Relaxed point defects in SiC (P63mc)

Each is one defect in a periodic cell, named by the atoms that it adds and removes. Nearby atoms may have rearranged, and its site needn't be the most stable one. Unless it was free, the lattice is the bulk crystal's, which may come from another functional.

Cd in place of one Si atom (C48CdSi47, charge -2), loosely relaxed in r2SCAN:
96
Lattice="0 0 10.0762 9.233 5.3307 0 0 10.6613 0" pbc="T T T"
Si 1.572 2.684 0.006
Si 4.626 2.677 0.004
Si 0 5.317 0.007
Si 3.092 5.333 0.004
Si 6.167 5.337 0.007
Si 1.534 7.981 0.004
Si 4.607 8.007 0.004
Si 7.662 8.014 0.005
Si 0 10.623 0.005
Si 3.066 10.668 0.007
Si 6.14 10.664 0.004
Si 7.7 13.313 0.004
C 1.762 2.794 1.8
C 7.471 8.123 1.799
C -0.001 10.405 1.799
C 6.165 5.336 1.89
C 3.107 5.362 1.888
C 1.549 7.95 1.889
C 4.574 8.008 1.888
C 9.231 10.648 1.89
C 3.066 10.666 1.89
C 6.121 10.692 1.889
C 4.659 13.336 1.888
C 7.683 13.284 1.889
Cd 0 1.777 2.526
Si 3.095 1.806 2.501
Si 1.573 4.443 2.501
Si 4.628 4.449 2.51
Si 3.076 7.107 2.512
Si 6.136 7.137 2.5
Si 1.52 9.74 2.5
Si 4.599 9.781 2.51
Si 7.656 9.773 2.5
Si 6.154 12.437 2.512
Si 9.231 12.42 2.51
Si 7.71 15.072 2.501
C 3.077 1.783 4.411
C 1.543 4.438 4.412
C 4.62 4.444 4.41
C -0.001 7.101 4.41
C 3.077 7.107 4.409
C 6.154 7.114 4.411
C 1.532 9.769 4.411
C 4.61 9.775 4.41
C 7.687 9.768 4.411
C 6.155 12.437 4.409
C 7.699 15.099 4.411
C -0.001 1.776 4.693
Si 4.616 2.665 5.029
Si -0.001 5.318 5.026
Si 3.078 5.33 5.028
Si 6.166 5.336 5.025
Si 1.538 7.996 5.028
Si 4.616 7.996 5.028
Si 3.067 10.667 5.026
Si 6.155 10.66 5.028
Si 7.694 13.326 5.028
Si 0 0.01 5.076
Si 1.53 2.66 5.076
Si 7.703 7.99 5.076
C 0 5.325 6.921
C 3.086 5.336 6.916
C 6.16 5.333 6.92
C 1.54 7.985 6.916
C 4.607 8 6.916
C 3.073 10.664 6.921
C 6.147 10.667 6.916
C 4.626 13.33 6.916
C 7.694 13.316 6.916
C 1.566 2.681 6.968
C 7.667 8.011 6.967
C 0 10.63 6.967
Si 1.536 0.89 7.574
Si 0.001 3.55 7.574
Si 3.099 3.566 7.561
Si 1.543 6.211 7.552
Si 4.622 6.225 7.552
Si 7.698 6.22 7.574
Si 0.001 8.861 7.561
Si 3.07 8.886 7.552
Si 6.135 8.896 7.561
Si 7.692 11.542 7.552
Si 4.612 11.556 7.552
Si 6.165 14.216 7.553
C 3.115 3.575 9.425
C 1.544 6.207 9.447
C 4.626 6.229 9.447
C 0.002 8.843 9.424
C 3.066 8.887 9.447
C 6.121 8.906 9.424
C 7.691 11.538 9.447
C 4.609 11.56 9.447
C 6.17 14.218 9.448
C 1.537 0.891 9.46
C 0.001 3.55 9.46
C 7.699 6.221 9.46

Cd in place of one Si atom (C48CdSi47, atomic moments summing to 1.2 μB), relaxed in r2SCAN:
96
Lattice="0 0 10.0762 9.233 5.3307 0 0 10.6613 0" pbc="T T T"
Si 0.005 5.326 0
Si 6.157 5.331 0.002
Si 4.604 8.004 0
Si 3.076 10.668 0.001
Si 7.694 13.312 0
C 1.747 2.786 1.779
C 7.447 8.131 1.795
C 9.227 15.711 1.797
C 0.004 5.323 1.888
C 6.161 5.334 1.892
C 3.102 5.36 1.881
C 1.543 7.966 1.883
C 4.583 8.013 1.886
C 3.073 10.669 1.889
C 6.131 10.681 1.884
C 4.655 13.333 1.881
C 7.692 13.29 1.886
Cd 0.03 1.794 2.53
Si 3.108 1.801 2.498
Si 4.62 4.445 2.514
Si 1.574 4.455 2.499
Si 0.001 7.094 2.52
Si 3.08 7.108 2.521
Si 6.107 7.108 2.53
Si 1.565 9.738 2.528
Si 4.606 9.781 2.52
Si 7.677 9.812 2.528
Si 6.158 12.439 2.522
Si 7.67 15.061 2.53
C 3.074 1.781 4.403
C 1.541 4.439 4.403
C 4.617 4.442 4.408
C 3.073 7.11 4.41
C 6.144 7.108 4.421
C 1.53 9.771 4.419
C 4.61 9.775 4.414
C 7.689 9.766 4.419
C 6.154 12.432 4.41
C 9.231 12.432 4.413
C 7.689 15.091 4.42
C 9.204 7.09 4.686
Si 4.617 2.664 5.028
Si 0.003 5.323 5.034
Si 3.078 5.332 5.03
Si 6.153 5.328 5.041
Si 1.536 7.991 5.037
Si 4.607 7.999 5.04
Si 3.072 10.668 5.034
Si 6.151 10.659 5.039
Si 7.692 13.314 5.04
Si 1.545 2.669 5.059
Si 7.669 7.997 5.086
Si 9.221 15.968 5.085
C 1.552 2.673 6.948
C 0.002 5.326 6.922
C 3.084 5.339 6.912
C 6.157 5.33 6.927
C 1.539 7.99 6.922
C 4.609 8.001 6.925
C 3.074 10.664 6.922
C 6.148 10.663 6.924
C 4.624 13.327 6.911
C 7.693 13.315 6.924
C 7.673 8.007 6.97
C 9.232 15.965 6.969
Si 3.101 3.568 7.543
Si 1.54 0.889 7.563
Si 0.002 3.556 7.564
Si 1.544 6.214 7.551
Si 4.62 6.225 7.554
Si 7.692 6.217 7.568
Si -0.001 8.86 7.561
Si 3.072 8.887 7.554
Si 6.137 8.895 7.562
Si 7.694 11.541 7.554
Si 4.613 11.556 7.551
Si 6.161 14.212 7.554
C 3.116 3.577 9.409
C 1.546 6.212 9.447
C 4.627 6.231 9.449
C 0.002 8.85 9.442
C 3.07 8.891 9.449
C 6.129 8.903 9.443
C 7.696 11.539 9.449
C 4.613 11.559 9.446
C 6.169 14.217 9.449
C 1.544 0.896 9.453
C 0.01 3.554 9.453
C 7.697 6.219 9.462
Si 1.586 2.691 10.049
Si 7.682 8.011 10.036
Si 0.008 10.642 10.038
Si 4.625 2.675 10.069
Si 3.092 5.335 10.07
Si 1.544 7.984 10.073
Si 6.146 10.672 10.073

Cd in place of one Si atom (C48CdSi47, charge +2, atomic moments summing to 1.1 μB), relaxed in r2SCAN:
96
Lattice="0 0 10.0762 9.233 5.3307 0 0 10.6613 0" pbc="T T T"
Si 0.004 5.333 0
Si 3.083 10.661 0
C 1.774 2.801 1.789
C 7.447 8.135 1.785
C 9.229 15.711 1.786
C 0 5.325 1.888
C 3.096 5.348 1.878
C 6.158 5.332 1.887
C 1.535 7.968 1.878
C 4.577 8.011 1.879
C 3.074 10.663 1.888
C 6.127 10.675 1.877
C 4.638 13.333 1.878
C 7.687 13.285 1.88
Si 4.625 4.447 2.527
Si 1.561 4.491 2.533
Si 3.08 7.11 2.53
Si 6.102 7.104 2.528
Cd 9.221 7.102 2.513
Si 1.575 9.738 2.533
Si 4.61 9.774 2.524
Si 7.682 9.821 2.533
Si 3.131 12.43 2.534
Si 6.16 12.438 2.53
Si 9.231 12.431 2.525
Si 7.666 15.057 2.528
C 1.541 4.445 4.416
C 4.618 4.443 4.412
C -0.001 7.104 4.412
C 3.077 7.107 4.41
C 6.15 7.11 4.413
C 1.54 9.768 4.416
C 4.614 9.774 4.412
C 7.69 9.777 4.415
C 3.081 12.438 4.416
C 6.154 12.439 4.41
C 7.694 15.097 4.413
C 0 1.777 4.697
Si 4.621 2.668 5.041
Si -0.001 5.332 5.046
Si 3.082 5.334 5.041
Si 6.153 5.329 5.041
Si 1.537 7.987 5.04
Si 4.607 7.999 5.039
Si 3.078 10.66 5.046
Si 6.147 10.665 5.041
Si 7.691 13.317 5.04
Si 1.574 2.686 5.076
Si 7.656 8.018 5.076
Si -0.001 10.618 5.076
C 0 5.33 6.926
C 3.083 5.334 6.921
C 6.157 5.331 6.923
C 1.541 7.989 6.921
C 4.61 7.997 6.919
C 3.077 10.661 6.926
C 6.15 10.667 6.921
C 4.622 13.329 6.921
C 7.692 13.319 6.92
C 1.551 2.672 6.958
C 7.683 8.004 6.957
C 0.001 10.647 6.957
Si 6.132 8.895 7.549
Si 9.23 14.189 7.549
Si 0.001 3.562 7.561
Si 3.096 3.565 7.552
Si 1.541 6.214 7.555
Si 4.617 6.222 7.553
Si 7.686 6.214 7.561
Si 3.072 8.882 7.554
Si 1.546 11.546 7.561
Si 7.69 11.546 7.555
Si 4.613 11.553 7.555
Si 6.158 14.214 7.553
C 3.107 3.57 9.435
C 1.543 6.211 9.448
C 4.625 6.227 9.446
C 0.001 8.847 9.43
C 3.07 8.888 9.447
C 6.124 8.903 9.43
C 7.694 11.539 9.447
C 4.611 11.556 9.448
C 6.167 14.217 9.447
C 0 3.556 9.454
C 7.695 6.219 9.454
C 1.541 11.547 9.454
Si 1.563 2.677 10.022
Si 7.676 8.011 10.025
Si 0.005 10.636 10.025
Si 3.091 5.34 10.07
Si 6.158 5.33 10.074
Si 1.546 7.986 10.068
Si 4.606 8.001 10.071
Si 6.15 10.671 10.068
Si 4.631 13.331 10.07
Si 7.694 13.314 10.071

Cd in place of one Si atom (C48CdSi47, charge -1, atomic moments summing to 0.6 μB), relaxed in r2SCAN:
96
Lattice="0 0 10.0762 9.233 5.3307 0 0 10.6613 0" pbc="T T T"
Si 1.577 2.686 -0.001
Si 4.626 2.674 0.001
Si 0.002 5.321 0.004
Si 3.091 5.334 0.001
Si 6.16 5.332 0.001
Si 4.605 8.004 0
Si 3.068 10.667 0.004
Si 7.698 13.312 0
C 1.753 2.792 1.801
C 7.453 8.11 1.783
C 9.208 15.736 1.784
C 0.005 5.318 1.891
C 6.157 5.329 1.888
C 3.102 5.366 1.887
C 1.54 7.971 1.885
C 4.579 8.01 1.886
C 3.067 10.671 1.891
C 6.131 10.672 1.885
C 4.657 13.328 1.886
C 7.685 13.283 1.886
Cd 0.017 1.781 2.537
Si 3.1 1.808 2.507
Si 1.579 4.449 2.508
Si 4.621 4.444 2.513
Si 3.076 7.111 2.519
Si 6.115 7.11 2.517
Si 1.535 9.753 2.516
Si 4.6 9.778 2.516
Si 7.679 9.787 2.52
Si 6.158 12.432 2.518
Si 9.23 12.424 2.515
Si 7.683 15.063 2.512
C 3.076 1.784 4.412
C 1.545 4.439 4.413
C 4.618 4.443 4.409
C 0 7.102 4.41
C 3.077 7.11 4.409
C 6.154 7.112 4.415
C 1.53 9.775 4.413
C 4.611 9.776 4.411
C 7.692 9.766 4.416
C 6.156 12.435 4.409
C 7.697 15.1 4.412
C 9.232 7.11 4.683
Si 4.616 2.664 5.031
Si 0.005 5.321 5.032
Si 3.078 5.331 5.032
Si 6.161 5.332 5.03
Si 1.538 7.997 5.03
Si 4.615 7.998 5.033
Si 3.07 10.67 5.031
Si 6.154 10.66 5.032
Si 7.695 13.324 5.032
Si 1.534 2.664 5.08
Si 9.229 5.34 5.08
Si 7.7 7.99 5.084
C 0.002 5.326 6.923
C 3.086 5.337 6.917
C 6.157 5.331 6.92
C 1.54 7.988 6.916
C 4.609 8 6.919
C 3.075 10.664 6.923
C 6.149 10.665 6.918
C 4.626 13.329 6.917
C 7.694 13.317 6.917
C 1.566 2.681 6.968
C 7.67 8.01 6.969
C 0 10.633 6.966
Si 1.54 0.892 7.57
Si 0.004 3.552 7.57
Si 3.101 3.566 7.56
Si 1.544 6.213 7.552
Si 4.621 6.225 7.552
Si 7.694 6.218 7.564
Si 0.001 8.862 7.556
Si 3.071 8.887 7.552
Si 6.137 8.895 7.559
Si 7.694 11.542 7.552
Si 4.614 11.556 7.552
Si 6.163 14.214 7.552
C 3.116 3.575 9.425
C 1.544 6.209 9.449
C 4.626 6.229 9.448
C 0.001 8.845 9.425
C 3.067 8.888 9.448
C 6.123 8.903 9.43
C 7.692 11.538 9.448
C 4.611 11.557 9.449
C 6.169 14.216 9.447
C 1.538 0.892 9.459
C 0.005 3.551 9.459
C 7.694 6.216 9.451
Si 7.67 8.006 10.045
Si 1.535 7.985 10.073
Si 6.144 10.664 10.074
Si 9.231 15.96 10.05

Cd in place of one Si atom (C48CdSi47, charge +1, atomic moments summing to 1.7 μB), relaxed in r2SCAN:
96
Lattice="0 0 10.0762 9.233 5.3307 0 0 10.6613 0" pbc="T T T"
C 1.779 2.804 1.789
C 7.45 8.137 1.789
C 0 10.381 1.789
C 0 5.324 1.888
C 3.101 5.349 1.88
C 6.161 5.334 1.89
C 1.541 7.963 1.88
C 4.579 8.01 1.881
C 3.072 10.663 1.887
C 6.126 10.68 1.88
C 4.643 13.337 1.88
C 7.687 13.286 1.881
Si 4.623 4.446 2.523
Si 1.561 4.49 2.528
Si 3.077 7.109 2.524
Si 6.1 7.107 2.524
Cd 9.224 7.103 2.515
Si 1.568 9.73 2.526
Si 4.607 9.776 2.52
Si 7.671 9.82 2.525
Si 3.13 12.432 2.528
Si 6.156 12.436 2.524
Si 9.23 12.428 2.521
Si 7.667 15.055 2.525
C 1.543 4.445 4.416
C 4.619 4.444 4.413
C 0 7.104 4.412
C 3.076 7.108 4.411
C 6.15 7.11 4.414
C 1.539 9.769 4.415
C 4.614 9.774 4.412
C 7.691 9.774 4.414
C 3.083 12.44 4.416
C 6.156 12.436 4.411
C 7.694 15.097 4.414
C 0 1.776 4.702
Si 0 5.331 5.042
Si 3.086 5.336 5.038
Si 6.156 5.331 5.042
Si 1.539 7.989 5.039
Si 4.609 8 5.039
Si 3.079 10.66 5.042
Si 6.15 10.664 5.038
Si 4.626 13.33 5.039
Si 7.694 13.318 5.039
Si 1.575 2.685 5.076
Si 7.658 8.016 5.076
Si 0 10.62 5.077
C 0.001 5.328 6.925
C 3.083 5.335 6.921
C 6.157 5.331 6.926
C 1.54 7.989 6.921
C 4.609 7.998 6.921
C 3.077 10.663 6.926
C 6.151 10.665 6.921
C 4.624 13.329 6.921
C 7.693 13.318 6.921
C 1.553 2.673 6.959
C 7.682 8.003 6.96
C 0.001 10.646 6.96
Si 0.001 3.56 7.562
Si 3.1 3.566 7.551
Si 1.543 6.215 7.554
Si 4.619 6.224 7.554
Si 7.689 6.215 7.563
Si 0 8.86 7.551
Si 3.073 8.885 7.553
Si 6.134 8.896 7.551
Si 1.546 11.546 7.562
Si 7.693 11.544 7.553
Si 4.616 11.554 7.553
Si 6.162 14.214 7.554
C 3.108 3.571 9.434
C 1.543 6.21 9.448
C 4.623 6.227 9.449
C 0 8.848 9.433
C 3.067 8.889 9.448
C 6.124 8.902 9.433
C 7.694 11.538 9.448
C 4.611 11.557 9.448
C 6.166 14.216 9.449
C 1.539 0.888 9.456
C 0 3.554 9.456
C 7.693 6.219 9.458
Si 1.561 2.678 10.023
Si 7.669 8.01 10.027
Si 0 10.633 10.026
Si 0.002 5.33 10.074
Si 3.087 5.339 10.07
Si 6.153 5.329 10.075
Si 1.542 7.983 10.069
Si 4.601 8.001 10.07
Si 3.079 10.663 10.074
Si 6.146 10.67 10.068
Si 4.628 13.33 10.07
Si 7.691 13.31 10.07
